Relaxed structures from a DFT study of these cases:
- the etch step (*Ge)2(*GeH)SiH + F2(g) → (*Ge)(*GeH)SiHF + *GeF (F2 breaking the Si-Ge back bond; Ge in place of three of the site's Si neighbours) on Si(100)-(2×1), with one H on each dimer atom
- the etch step F2(g) → F (on a further Si and a further Si) + F (on the site's own Si), with the surface's Si-Si and Si-Ge parted (the first reaction of F2 near the Si-Ge back bond of (*Ge)2(*GeH)SiH; Ge in place of three of the site's Si neighbours) on Si(100)-(2×1), with one H on each dimer atom

They can include metastable forms and reference structures, such as a clean host or a free molecule. Learned potentials proposed many of the starting structures, and made any amorphous part.

A slab (F2Ge3H24Si53), relaxed in r2SCAN+rVV10 with the first 32 atoms held:
82
Lattice="10.8715 0 0 0 10.8715 0 0 0 22.5" pbc="T T F"
H 0.806 0.806 6.005
H 6.239 0.804 6
H 1.912 1.912 6.005
H 7.35 1.914 6
H 3.524 3.524 6.005
H 8.957 3.522 6
H 4.63 4.63 6.005
H 10.068 4.632 6
H 0.804 6.239 6
H 6.242 6.242 6.005
H 7.348 7.348 6.005
H 1.914 7.35 6
H 3.522 8.957 6
H 8.959 8.959 6.005
H 4.632 10.068 6
H 10.066 10.066 6.005
Si 0 0 6.928
Si 5.436 0 6.928
Si 2.718 2.718 6.928
Si 8.154 2.718 6.928
Si 0 5.436 6.928
Si 5.436 5.436 6.928
Si 2.718 8.154 6.928
Si 8.154 8.154 6.928
Si 4.077 1.359 8.287
Si 9.513 1.359 8.287
Si 1.359 4.077 8.287
Si 6.795 4.077 8.287
Si 4.077 6.795 8.287
Si 9.513 6.795 8.287
Si 1.359 9.513 8.287
Si 6.795 9.513 8.287
Si 2.723 0.015 9.624
Si 8.127 0.025 9.643
Si 5.451 2.694 9.647
Si 2.698 5.451 9.647
Si 0.025 8.116 9.639
Si 5.419 8.168 9.635
Si 10.851 2.745 9.654
Si 8.188 5.407 9.658
Si 1.36 1.379 10.947
Si 4.048 4.048 10.936
Si 6.783 6.775 10.929
Si 9.507 9.495 10.897
Si 4.091 9.567 11.006
Si 6.794 1.368 11.087
Si 9.544 4.085 11.12
Si 1.361 6.777 11.087
Si 5.424 5.382 12.242
Si 8.163 8.13 12.226
Si 10.849 10.863 12.209
Si 2.727 2.705 12.311
Si 2.685 8.269 12.356
Si 8.147 2.731 12.492
Si 5.442 10.853 12.47
Si 0.047 5.428 12.56
Ge 4.254 6.976 13.58
Si 9.537 1.234 13.691
Si 4.005 1.362 13.745
Si 9.443 6.863 13.733
Si 6.898 9.433 13.702
Si 1.256 9.582 13.693
Si 6.717 4.16 13.757
Ge 1.432 3.934 13.919
F 3.064 6.187 14.674
Si 10.366 8.651 14.94
Si 8.657 10.343 14.935
Si 2.189 0.439 14.95
Si 0.413 2.059 14.964
Si 7.665 5.945 14.968
Si 6.024 7.695 14.992
Ge 5.074 3.043 15.083
Si 3.006 4.067 15.783
H 2.563 0.015 16.331
H 5.725 2.4 16.32
H 5.553 8.085 16.35
H 10.765 8.284 16.329
H 8.263 10.737 16.319
H 0.011 2.39 16.362
H 8.046 5.558 16.357
H 2.507 2.915 16.604
F 3.091 5.198 16.912

A slab (F2Ge3H24Si53), relaxed in r2SCAN+rVV10 with the first 32 atoms held:
82
Lattice="10.8715 0 0 0 10.8715 0 0 0 22.5" pbc="T T F"
H 0.806 0.806 6.005
H 6.239 0.804 6
H 1.912 1.912 6.005
H 7.35 1.914 6
H 3.524 3.524 6.005
H 8.957 3.522 6
H 4.63 4.63 6.005
H 10.068 4.632 6
H 0.804 6.239 6
H 6.242 6.242 6.005
H 7.348 7.348 6.005
H 1.914 7.35 6
H 3.522 8.957 6
H 8.959 8.959 6.005
H 4.632 10.068 6
H 10.066 10.066 6.005
Si 0 0 6.928
Si 5.436 0 6.928
Si 2.718 2.718 6.928
Si 8.154 2.718 6.928
Si 0 5.436 6.928
Si 5.436 5.436 6.928
Si 2.718 8.154 6.928
Si 8.154 8.154 6.928
Si 4.077 1.359 8.287
Si 9.513 1.359 8.287
Si 1.359 4.077 8.287
Si 6.795 4.077 8.287
Si 4.077 6.795 8.287
Si 9.513 6.795 8.287
Si 1.359 9.513 8.287
Si 6.795 9.513 8.287
Si 8.129 0.023 9.644
Si 5.461 2.689 9.644
Si 10.861 2.737 9.637
Si 8.151 5.428 9.627
Si 2.698 5.455 9.645
Si 0.028 8.129 9.639
Si 5.408 8.18 9.649
Si 2.746 10.848 9.66
Si 1.371 1.379 10.947
Si 4.111 4.1 10.919
Si 6.779 6.793 10.93
Si 9.519 9.512 10.909
Si 9.478 4.061 11.024
Si 6.782 1.345 11.091
Si 1.384 6.812 11.08
Si 4.064 9.492 11.109
Si 8.141 8.17 12.223
Si 0.021 10.851 12.232
Si 2.797 2.734 12.263
Si 5.444 5.437 12.272
Si 10.769 5.503 12.382
Si 8.17 2.701 12.46
Si 2.756 8.101 12.54
Si 5.418 10.862 12.507
Ge 1.124 3.843 13.565
Si 9.553 1.217 13.696
Si 6.796 4.16 13.697
Si 9.423 6.902 13.719
Si 6.847 9.408 13.736
Si 1.307 9.572 13.724
Si 4.017 1.442 13.789
Ge 4.095 6.561 13.888
Si 7.684 5.94 14.95
Si 10.379 8.665 14.94
Si 8.636 10.326 14.943
Si 2.21 0.484 14.975
Si 0.422 2.084 15.002
F 1.869 5.052 15.027
Si 5.962 7.614 14.963
Ge 5.134 3.151 15.055
Si 3.459 4.794 15.721
H 5.719 2.528 16.335
H 0.018 2.599 16.336
H 8.101 5.537 16.325
H 10.745 8.264 16.33
H 8.285 10.744 16.331
H 2.574 0.103 16.369
H 5.659 8.012 16.371
F 2.752 3.63 16.654
H 3.763 5.788 16.778
